Relaxed structures from a DFT study of these cases:
- an N vacancy with added F near the interface of Si3N4 on Si(001)
- an N vacancy near the interface of Si3N4 on Si(001)

They can include metastable forms and reference structures, such as a clean host or a free molecule. Learned potentials proposed many of the starting structures, and made any amorphous part.

A periodic cell (FH18N71Si163, charge +2), relaxed in HSE06:
253
Lattice="11.5491 0 0 0 11.5491 0 0.5542 0.4135 28.1478" pbc="T T T"
N 6.867 3.531 0.033
Si 6.562 8.946 0.045
N 11.413 5.007 0.106
N 6.551 10.633 0.121
H 0.095 5.981 0.252
N 4.046 3.94 0.473
N 4.16 0.219 0.578
Si 9.714 0.449 0.802
Si 9.932 4.548 0.986
Si 9.718 8.465 0.973
Si 2.492 3.461 1.149
Si 5.649 3.801 1.216
Si 2.554 11.519 1.242
Si 2.825 7.727 1.342
Si 5.647 11.412 1.415
Si 5.216 7.833 1.559
Si 9.972 2.365 2.213
Si 2.134 5.664 2.342
Si 9.778 6.39 2.372
Si 5.895 5.809 2.509
Si 9.636 10.207 2.482
Si 5.998 1.918 2.573
Si 2.175 9.64 2.582
Si 2.276 1.807 2.706
Si 5.723 9.68 2.934
Si 8.043 2.168 3.715
Si 0.195 6.064 3.694
Si 0.208 2.157 3.78
Si 7.883 6.058 3.767
Si 0.108 9.892 3.76
Si 3.974 5.78 3.882
Si 7.833 9.857 3.95
Si 4.155 1.941 4.051
Si 3.847 9.745 4.222
Si 0.192 4.119 5.098
Si 7.939 4.087 5.104
Si 0.178 7.937 5.131
Si 0.174 0.235 5.179
Si 7.904 0.283 5.213
Si 7.863 7.895 5.232
Si 4.057 3.938 5.295
Si 3.96 7.708 5.309
Si 4.013 0.136 5.487
Si 2.072 4.046 6.55
Si 6.033 4.046 6.547
Si 9.839 4.071 6.5
Si 9.82 7.874 6.54
Si 9.821 0.196 6.581
Si 2.031 7.862 6.601
Si 5.942 7.855 6.586
Si 2.019 0.22 6.673
Si 6.024 0.204 6.666
Si 9.825 2.164 7.894
Si 2.066 5.948 7.944
Si 5.983 5.949 7.942
Si 9.825 5.962 7.914
Si 9.818 9.791 7.928
Si 2.048 2.17 7.969
Si 5.989 2.162 7.961
Si 2.078 9.787 7.955
Si 5.984 9.779 7.951
Si 4.02 2.172 9.271
Si 7.924 2.165 9.29
Si 11.695 2.17 9.327
Si 4.025 5.978 9.264
Si 7.905 5.966 9.289
Si 11.72 5.951 9.314
Si 4.032 9.801 9.279
Si 7.897 9.778 9.311
Si 11.726 9.771 9.327
Si 4.034 0.207 10.573
Si 7.909 0.213 10.592
Si 11.725 0.199 10.605
Si 4.018 4.088 10.652
Si 7.893 4.077 10.681
Si 11.721 4.08 10.715
Si 11.735 7.843 10.711
Si 4.035 7.876 10.666
Si 7.893 7.858 10.688
Si 2.117 0.229 11.927
Si 5.963 0.249 11.906
Si 5.934 4.093 12.011
Si 5.952 7.863 12.047
Si 9.819 11.707 11.96
Si 2.124 4.107 12.053
Si 9.801 4.092 12.059
Si 9.804 7.835 12.067
Si 2.131 7.864 12.073
Si 6.035 9.889 13.244
Si 2.166 2.134 13.312
Si 5.901 2.147 13.308
Si 9.819 2.095 13.264
Si 9.809 9.794 13.346
Si 2.092 9.882 13.295
Si 5.936 5.947 13.482
Si 2.15 5.964 13.538
Si 9.766 5.961 13.517
Si 7.871 2.032 14.534
Si 4.084 10.001 14.503
Si 11.768 2.08 14.573
Si 7.892 9.762 14.689
Si 11.744 9.801 14.702
Si 4.017 2.227 14.772
Si 7.819 5.877 14.902
Si 11.727 6.01 14.857
Si 4.079 6.003 14.987
Si 4.156 8.227 15.94
Si 7.888 11.742 15.947
Si 11.579 0.24 15.999
Si 11.623 3.916 16.003
Si 4.115 0.264 16.051
Si 7.87 3.764 16.06
Si 7.782 7.886 16.145
Si 11.822 7.973 16.208
Si 4.133 3.962 16.455
H 9.645 9.82 17.137
Si 2.046 11.38 17.053
Si 9.784 3.179 17.29
Si 9.751 8.325 17.306
Si 2.357 8.515 17.346
Si 9.694 0.71 17.363
Si 1.902 4.118 17.408
Si 6.071 11.698 17.408
Si 5.914 8.529 17.467
Si 6.212 3.227 17.664
N 2.085 10.107 18.184
N 6.084 10.13 18.183
N 6.28 1.562 18.46
N 2.755 7.309 18.516
N 5.633 7.36 18.717
F 0.974 1.231 18.756
N 9.792 3.999 18.872
H 6.398 6.707 18.853
H 11.595 7.176 18.889
H 6.794 10.08 18.923
N 6.653 4.327 18.964
N 1.336 4.512 18.963
N 4.014 5.057 19.438
Si 4.183 6.791 19.413
N 11.115 9.911 19.47
Si 9.875 11.139 19.513
Si 1.362 7.303 19.55
Si 9.816 8.695 19.616
Si 8.223 4.061 19.702
Si 11.297 4.202 19.763
Si 1.239 10.125 19.772
N 8.701 10.012 20.097
Si 6.414 1.682 20.24
Si 5.369 4.27 20.209
Si 2.493 4.885 20.312
Si 0.535 1.222 20.355
N 1.688 8.714 20.5
N 10.475 0.733 20.591
N 7.817 2.624 20.641
N 5.093 2.679 20.711
N 0.457 2.875 20.655
N 1.746 6.318 20.838
H 9.864 1.482 20.916
H 4.02 10.276 20.884
N 1.57 11.477 20.864
N 9.305 7.742 20.982
N 8.401 5.048 21.101
H 6.114 8.634 21.079
N 4.159 7.139 21.175
N 10.96 5.053 21.254
N 5.995 0.543 21.508
Si 2.595 7.719 21.539
H 6.532 5.762 21.606
Si 8.345 9.181 21.616
N 5.786 5.082 21.667
Si 9.608 6.148 21.701
N 3.103 4.345 21.827
N 6.623 9.199 21.754
N 4.001 10.383 21.897
Si 8.289 3.6 22.027
Si 11.248 3.509 22.07
Si 4.887 1.767 22.177
Si 4.297 5.683 22.231
Si 5.714 10.556 22.316
Si 2.669 11.439 22.285
N 3.17 1.548 22.373
N 9.782 2.798 22.397
H 11.602 8.773 22.542
H 11.024 11.505 22.823
Si 2.517 3.08 22.862
N 11.313 7.943 23.044
N 2.412 8.079 23.117
N 0.828 3.024 23.213
N 8.983 9.528 23.223
N 9.297 6.407 23.424
N 7.992 3.803 23.728
N 5.446 2.014 23.821
Si 9.829 8.075 23.842
N 2.105 10.821 23.836
N 10.898 11.507 23.832
N 8.232 0.938 23.861
Si 9.106 2.41 23.926
N 4.229 5.932 23.922
Si 1.111 7.411 23.941
N 6.068 10.807 24.014
N 1.375 5.77 24.095
Si 9.234 11.07 24.192
H 4.44 7.911 24.262
Si 2.672 9.23 24.345
N 3.09 3.51 24.387
Si 6.597 0.866 24.458
Si 8.4 5.322 24.501
H 0.626 5.266 24.565
N 4.308 8.817 24.698
Si 2.84 5.186 24.761
Si 0.804 11.53 24.798
Si 11.996 2.736 24.851
N 7.05 6.291 24.897
Si 5.504 5.63 25.033
N 10.29 2.517 25.076
Si 4.477 2.777 25.086
N 1.401 8.419 25.328
Si 5.57 9.755 25.306
N 1.304 1.477 25.537
N 10.101 8.398 25.556
N 5.237 4.13 25.795
N 11.961 4.08 25.902
N 8.803 10.826 25.857
N 9.13 4.886 26.022
N 6.582 1 26.192
N 11.9 10.703 26.163
N 3.933 1.71 26.319
Si 10.321 3.724 26.264
N 6.986 8.83 26.288
Si 11.665 9.03 26.274
Si 8.82 9.218 26.363
N 2.821 5.331 26.493
Si 6.775 7.067 26.456
N 4.757 10.565 26.531
N 5.199 6.507 26.569
Si 5.047 0.617 27.011
Si 2.318 1.706 26.952
H 4.053 10.023 27.012
Si 8.006 11.93 27.04
Si 4.446 5.053 27.079
Si 1.428 4.562 27.17
H 10.271 3.241 27.643
Si 8.591 5.082 27.692
N 7.797 6.581 27.699
Si 12.003 11.066 27.841
N 9.044 1.317 27.899
N 2.076 3.173 27.941
N 11.605 9.24 28.034
N 2.039 11.878 28.006
H 7.758 2.978 28.125
H 8.387 7.314 28.08
H 3.003 8.329 28.06
N 8.844 8.996 28.067

A periodic cell (FH18N71Si163, charge +1, net moment 1 μB), relaxed in HSE06:
253
Lattice="11.5491 0 0 0 11.5491 0 0.5542 0.4135 28.1478" pbc="T T T"
N 6.86 3.529 0.035
Si 6.554 8.942 0.041
N 11.405 5.005 0.108
N 6.544 10.629 0.123
H 0.085 5.979 0.253
N 4.039 3.937 0.471
N 4.153 0.219 0.578
Si 9.705 0.446 0.804
Si 9.923 4.547 0.988
Si 9.71 8.462 0.973
Si 2.485 3.459 1.148
Si 5.64 3.799 1.216
Si 2.548 11.517 1.243
Si 2.821 7.725 1.345
Si 5.64 11.409 1.414
Si 5.212 7.832 1.561
Si 9.965 2.362 2.215
Si 2.129 5.661 2.344
Si 9.772 6.387 2.376
Si 5.889 5.806 2.511
Si 9.63 10.202 2.484
Si 5.991 1.915 2.574
Si 2.171 9.639 2.585
Si 2.271 1.805 2.707
Si 5.718 9.679 2.935
Si 8.037 2.164 3.719
Si 0.19 6.061 3.697
Si 0.203 2.154 3.781
Si 7.878 6.054 3.771
Si 0.104 9.889 3.763
Si 3.969 5.777 3.885
Si 7.828 9.853 3.954
Si 4.15 1.937 4.054
Si 3.844 9.743 4.226
Si 0.19 4.116 5.101
Si 7.936 4.083 5.11
Si 0.176 7.933 5.135
Si 0.172 0.233 5.183
Si 7.9 0.279 5.219
Si 7.86 7.891 5.237
Si 4.053 3.935 5.298
Si 3.957 7.705 5.313
Si 4.011 0.133 5.491
Si 9.838 4.067 6.504
Si 9.819 7.87 6.543
Si 9.82 0.193 6.586
Si 2.07 4.042 6.555
Si 6.029 4.042 6.552
Si 2.03 7.858 6.606
Si 5.938 7.851 6.591
Si 2.017 0.217 6.679
Si 6.02 0.201 6.673
Si 9.825 2.162 7.901
Si 5.98 5.944 7.947
Si 9.827 5.957 7.919
Si 9.821 9.786 7.932
Si 2.048 2.166 7.977
Si 5.988 2.159 7.969
Si 2.066 5.944 7.95
Si 2.078 9.784 7.961
Si 5.982 9.774 7.958
Si 4.02 2.17 9.281
Si 7.925 2.164 9.296
Si 11.696 2.166 9.337
Si 11.722 5.947 9.324
Si 4.023 5.973 9.273
Si 7.905 5.961 9.29
Si 4.032 9.796 9.288
Si 7.9 9.771 9.312
Si 11.728 9.766 9.335
Si 4.034 0.203 10.582
Si 7.909 0.206 10.591
Si 11.728 0.194 10.614
Si 4.017 4.084 10.665
Si 7.896 4.077 10.689
Si 11.727 4.076 10.727
Si 7.9 7.85 10.688
Si 11.74 7.838 10.723
Si 4.035 7.87 10.677
Si 2.119 0.227 11.94
Si 5.968 0.245 11.909
Si 5.939 4.093 12.021
Si 5.963 7.855 12.046
Si 9.815 11.699 11.96
Si 2.127 4.102 12.073
Si 9.805 4.092 12.069
Si 9.806 7.823 12.072
Si 2.134 7.855 12.091
Si 6.039 9.879 13.241
Si 2.165 2.127 13.333
Si 5.904 2.142 13.31
Si 9.818 2.088 13.261
Si 9.812 9.785 13.345
Si 2.095 9.878 13.307
Si 5.936 5.949 13.492
Si 9.79 5.958 13.537
Si 2.159 5.959 13.564
Si 7.874 2.03 14.537
Si 4.097 9.999 14.504
Si 11.751 2.08 14.58
Si 7.895 9.761 14.69
Si 11.736 9.805 14.704
Si 4.033 2.229 14.78
Si 7.829 5.869 14.901
Si 11.743 5.988 14.898
Si 4.094 5.987 15.014
Si 4.156 8.229 15.947
Si 4.125 0.258 16.04
Si 11.677 3.893 16.036
Si 7.899 11.741 15.954
Si 11.597 11.783 15.998
Si 7.881 3.76 16.068
Si 7.788 7.881 16.143
Si 11.838 7.984 16.215
Si 4.107 3.951 16.47
H 9.637 9.816 17.15
Si 2.07 11.48 17.091
Si 9.804 3.177 17.284
Si 9.759 8.321 17.3
Si 9.708 0.712 17.367
Si 2.367 8.575 17.364
Si 6.072 11.699 17.401
Si 1.933 3.771 17.479
Si 5.919 8.53 17.466
Si 6.199 3.231 17.651
N 6.089 10.132 18.179
N 2.09 10.165 18.209
N 6.276 1.562 18.459
N 2.77 7.353 18.523
N 5.644 7.368 18.727
F 0.748 1.102 18.816
H 6.395 6.695 18.838
N 9.795 3.99 18.874
H 11.599 7.181 18.874
H 6.81 10.08 18.91
N 6.655 4.324 18.964
N 1.341 4.481 18.979
N 4.021 5.073 19.441
Si 4.184 6.805 19.41
Si 1.365 7.306 19.534
N 11.096 9.913 19.485
Si 9.842 11.13 19.53
Si 9.811 8.684 19.611
Si 8.228 4.051 19.698
Si 11.314 4.179 19.761
Si 1.224 10.137 19.777
N 8.67 9.982 20.079
Si 6.404 1.685 20.232
Si 5.369 4.277 20.203
Si 2.484 4.889 20.287
Si 0.438 1.177 20.423
N 1.668 8.719 20.502
N 7.808 2.62 20.648
N 10.388 0.667 20.701
N 5.088 2.685 20.712
N 11.949 2.829 20.672
N 1.746 6.325 20.827
H 3.993 10.263 20.893
N 1.527 11.47 20.91
H 9.775 1.421 21.009
N 9.301 7.733 20.986
N 8.396 5.043 21.102
H 6.098 8.638 21.076
N 4.155 7.149 21.18
N 10.961 5.043 21.256
N 5.983 0.544 21.507
Si 2.583 7.723 21.53
H 6.517 5.771 21.609
Si 8.33 9.169 21.607
N 5.779 5.083 21.672
Si 9.609 6.137 21.695
N 3.086 4.35 21.82
N 6.607 9.194 21.759
N 3.985 10.387 21.905
Si 8.268 3.602 22.03
Si 11.227 3.503 22.073
Si 4.875 1.77 22.171
Si 4.282 5.684 22.221
Si 5.7 10.558 22.311
Si 2.652 11.443 22.293
N 3.16 1.551 22.377
N 9.759 2.807 22.418
H 11.59 8.752 22.508
H 11.009 11.494 22.829
Si 2.501 3.085 22.851
N 11.303 7.943 23.044
N 2.402 8.082 23.113
N 0.813 3.026 23.218
N 8.969 9.524 23.22
N 9.289 6.402 23.425
N 7.965 3.805 23.738
N 5.434 2.012 23.821
Si 9.818 8.073 23.834
N 10.887 11.5 23.839
N 8.219 0.937 23.868
Si 9.085 2.416 23.937
N 4.218 5.931 23.919
Si 1.103 7.413 23.936
N 2.101 10.825 23.852
N 6.055 10.806 24.013
N 1.364 5.772 24.097
Si 9.222 11.067 24.189
H 4.43 7.911 24.259
Si 2.661 9.23 24.342
N 3.077 3.51 24.383
Si 6.583 0.865 24.456
Si 8.388 5.323 24.499
H 0.612 5.267 24.558
N 4.296 8.813 24.704
Si 2.83 5.185 24.756
Si 0.792 11.528 24.802
Si 11.981 2.735 24.851
N 7.039 6.293 24.898
Si 5.492 5.628 25.027
N 10.274 2.515 25.085
Si 4.463 2.776 25.079
N 1.391 8.417 25.328
Si 5.558 9.755 25.303
N 1.287 1.477 25.544
N 10.091 8.395 25.553
N 5.226 4.128 25.792
N 11.949 4.079 25.906
N 8.792 10.823 25.857
N 9.119 4.889 26.024
N 6.571 0.998 26.194
N 11.888 10.7 26.168
N 3.921 1.711 26.318
Si 10.309 3.725 26.266
N 6.976 8.828 26.291
Si 11.655 9.027 26.271
Si 8.812 9.215 26.36
N 2.811 5.327 26.492
Si 6.762 7.065 26.456
N 4.749 10.563 26.533
N 5.187 6.504 26.569
Si 5.036 0.618 27.009
Si 2.306 1.705 26.952
H 4.039 10.024 27.007
Si 7.996 11.926 27.038
Si 4.437 5.049 27.076
Si 1.419 4.56 27.169
H 10.257 3.246 27.647
Si 8.581 5.082 27.693
N 7.783 6.579 27.703
Si 11.994 11.062 27.844
N 9.034 1.312 27.901
N 2.066 3.172 27.943
N 11.597 9.234 28.036
N 2.031 11.876 28.008
H 7.751 2.976 28.126
H 8.375 7.312 28.079
H 2.998 8.327 28.064
N 8.836 8.993 28.067

A periodic cell (FH18N71Si163), relaxed in HSE06:
253
Lattice="11.5491 0 0 0 11.5491 0 0.5542 0.4135 28.1478" pbc="T T T"
N 6.854 3.527 0.036
Si 6.544 8.939 0.034
N 11.398 5.005 0.111
N 6.534 10.625 0.119
H 0.08 5.979 0.258
N 4.032 3.937 0.465
N 4.146 0.217 0.573
Si 9.696 0.441 0.803
Si 9.914 4.548 0.988
Si 9.702 8.457 0.969
Si 2.48 3.46 1.147
Si 5.632 3.798 1.215
Si 2.543 11.517 1.243
Si 2.819 7.724 1.351
Si 5.634 11.408 1.409
Si 5.21 7.831 1.563
Si 9.96 2.359 2.217
Si 2.127 5.66 2.348
Si 9.768 6.386 2.378
Si 5.886 5.804 2.512
Si 9.627 10.197 2.484
Si 5.987 1.913 2.574
Si 2.171 9.641 2.59
Si 2.27 1.805 2.708
Si 5.717 9.68 2.935
Si 8.033 2.16 3.723
Si 0.189 6.059 3.7
Si 0.201 2.151 3.784
Si 7.875 6.05 3.775
Si 0.102 9.887 3.767
Si 3.968 5.774 3.889
Si 7.827 9.851 3.958
Si 4.149 1.934 4.058
Si 3.846 9.743 4.23
Si 0.192 4.113 5.105
Si 7.937 4.08 5.115
Si 0.179 7.931 5.139
Si 0.174 0.231 5.19
Si 7.902 0.275 5.226
Si 7.861 7.888 5.242
Si 4.057 3.932 5.303
Si 3.96 7.704 5.317
Si 4.016 0.131 5.5
Si 9.841 4.065 6.51
Si 9.823 7.867 6.548
Si 9.822 0.19 6.597
Si 2.073 4.039 6.561
Si 6.032 4.04 6.559
Si 5.941 7.847 6.598
Si 2.033 7.855 6.612
Si 2.021 0.213 6.688
Si 6.026 0.197 6.687
Si 9.833 2.162 7.911
Si 9.835 5.955 7.926
Si 9.829 9.779 7.941
Si 2.055 2.165 7.986
Si 5.997 2.16 7.98
Si 2.072 5.941 7.958
Si 5.986 5.941 7.956
Si 2.085 9.778 7.971
Si 5.992 9.765 7.971
Si 4.028 2.17 9.292
Si 7.934 2.168 9.311
Si 11.705 2.166 9.348
Si 11.73 5.945 9.333
Si 4.03 5.97 9.283
Si 7.914 5.96 9.297
Si 0.187 9.759 9.347
Si 4.04 9.788 9.3
Si 7.912 9.755 9.327
Si 4.044 0.2 10.589
Si 7.922 0.2 10.588
Si 11.741 0.19 10.621
Si 4.026 4.085 10.68
Si 7.91 4.087 10.706
Si 11.741 4.077 10.741
Si 7.919 7.833 10.716
Si 11.754 7.832 10.739
Si 4.046 7.863 10.693
Si 2.132 0.224 11.949
Si 5.985 0.238 11.906
Si 5.95 4.101 12.035
Si 9.824 11.691 11.96
Si 2.138 4.099 12.094
Si 9.823 4.099 12.088
Si 5.974 7.841 12.065
Si 9.83 7.808 12.106
Si 2.147 7.85 12.111
Si 6.052 9.874 13.241
Si 2.175 2.121 13.347
Si 5.925 2.137 13.301
Si 9.827 2.082 13.253
Si 2.113 9.876 13.319
Si 9.836 9.785 13.356
Si 5.934 5.944 13.534
Si 9.842 5.946 13.594
Si 2.176 5.956 13.593
Si 7.889 2.027 14.534
Si 4.122 10.009 14.508
Si 11.744 2.065 14.575
Si 7.909 9.763 14.688
Si 11.752 9.832 14.716
Si 4.069 2.214 14.769
Si 7.849 5.862 14.915
Si 11.803 5.966 14.99
Si 4.085 5.975 15.076
Si 11.681 0.237 16.023
Si 4.112 0.251 16.038
Si 4.153 8.258 15.967
Si 7.916 11.741 15.956
Si 7.911 3.752 16.074
Si 11.773 3.824 16.092
Si 7.804 7.882 16.144
Si 0.337 8.037 16.242
Si 4.08 3.891 16.497
H 9.629 9.821 17.165
Si 2.12 0.337 17.27
Si 9.838 3.158 17.277
Si 9.78 8.327 17.292
Si 9.738 0.698 17.351
Si 2.401 8.779 17.405
Si 6.071 11.707 17.378
Si 5.934 8.543 17.466
Si 6.206 3.228 17.637
Si 1.982 3.279 17.57
N 6.103 10.143 18.17
N 2.114 10.357 18.271
N 6.282 1.562 18.454
N 2.813 7.463 18.501
N 5.669 7.393 18.745
H 6.413 6.711 18.846
H 11.628 7.169 18.788
F 0.463 0.973 18.92
N 9.809 3.962 18.878
H 6.838 10.095 18.887
N 1.385 4.302 18.978
N 6.673 4.32 18.957
N 4.039 5.103 19.418
Si 4.191 6.84 19.398
Si 1.381 7.34 19.46
N 11.07 9.919 19.506
Si 9.793 11.122 19.538
Si 9.806 8.675 19.606
Si 8.242 4.037 19.694
Si 11.338 4.12 19.76
Si 1.206 10.179 19.782
N 8.629 9.945 20.054
Si 6.393 1.691 20.219
Si 5.379 4.296 20.182
Si 2.493 4.868 20.225
Si 11.851 1.12 20.534
N 1.632 8.728 20.479
N 7.799 2.616 20.659
N 5.083 2.704 20.704
N 11.879 2.768 20.714
N 1.744 6.318 20.73
N 10.259 0.591 20.82
H 3.952 10.257 20.898
N 9.295 7.723 20.988
H 6.086 8.665 21.045
N 1.452 11.467 20.986
H 9.636 1.343 21.106
N 8.397 5.037 21.099
N 10.971 5.03 21.247
N 4.135 7.162 21.176
N 5.964 0.552 21.498
Si 2.547 7.713 21.491
H 6.497 5.799 21.602
Si 8.309 9.158 21.592
N 5.771 5.098 21.663
Si 9.615 6.126 21.684
N 3.065 4.366 21.799
N 6.584 9.195 21.757
N 3.96 10.402 21.906
Si 8.244 3.608 22.036
Si 11.201 3.506 22.086
Si 4.861 1.781 22.156
Si 4.263 5.693 22.2
Si 5.679 10.565 22.297
Si 2.629 11.458 22.304
N 3.148 1.563 22.373
N 9.733 2.827 22.449
H 11.569 8.722 22.462
Si 2.484 3.1 22.833
H 10.996 11.451 22.838
N 11.285 7.937 23.034
N 2.376 8.079 23.084
N 0.798 3.036 23.229
N 8.948 9.52 23.215
N 9.282 6.393 23.421
N 5.42 2.012 23.815
N 7.929 3.808 23.751
Si 9.801 8.069 23.822
N 10.876 11.488 23.848
N 8.204 0.938 23.873
N 4.205 5.934 23.907
Si 1.086 7.412 23.921
N 2.097 10.831 23.868
Si 9.057 2.424 23.953
N 6.037 10.807 24.006
N 1.351 5.773 24.093
H 4.419 7.91 24.239
Si 9.206 11.063 24.182
Si 2.647 9.225 24.317
Si 6.566 0.864 24.449
N 3.066 3.514 24.37
H 0.599 5.265 24.549
Si 8.374 5.324 24.496
Si 2.82 5.188 24.745
N 4.28 8.808 24.69
Si 0.781 11.525 24.808
Si 11.964 2.735 24.855
N 7.027 6.297 24.896
Si 5.478 5.63 25.015
N 10.256 2.511 25.097
Si 4.448 2.778 25.067
N 1.379 8.415 25.313
Si 5.538 9.755 25.289
N 10.081 8.392 25.545
N 1.269 1.477 25.552
N 5.214 4.128 25.784
N 11.934 4.078 25.912
N 8.779 10.819 25.854
N 9.107 4.892 26.025
N 6.559 0.995 26.19
N 11.881 10.696 26.174
N 3.909 1.713 26.314
Si 10.295 3.727 26.269
N 6.964 8.827 26.29
Si 11.646 9.021 26.263
Si 8.803 9.211 26.354
N 2.8 5.323 26.486
Si 6.748 7.064 26.452
N 4.736 10.561 26.527
N 5.173 6.504 26.563
Si 5.024 0.617 27.002
Si 2.295 1.704 26.951
H 4.018 10.025 26.993
Si 7.985 11.922 27.033
Si 4.427 5.048 27.067
Si 1.409 4.56 27.167
H 10.239 3.251 27.653
Si 8.571 5.084 27.692
N 7.765 6.577 27.703
Si 11.988 11.054 27.846
N 9.023 1.305 27.902
N 2.058 3.172 27.945
N 11.59 9.224 28.033
N 2.023 11.875 28.011
H 7.746 2.974 28.127
H 8.358 7.311 28.077
H 2.995 8.327 28.069
N 8.828 8.988 28.062
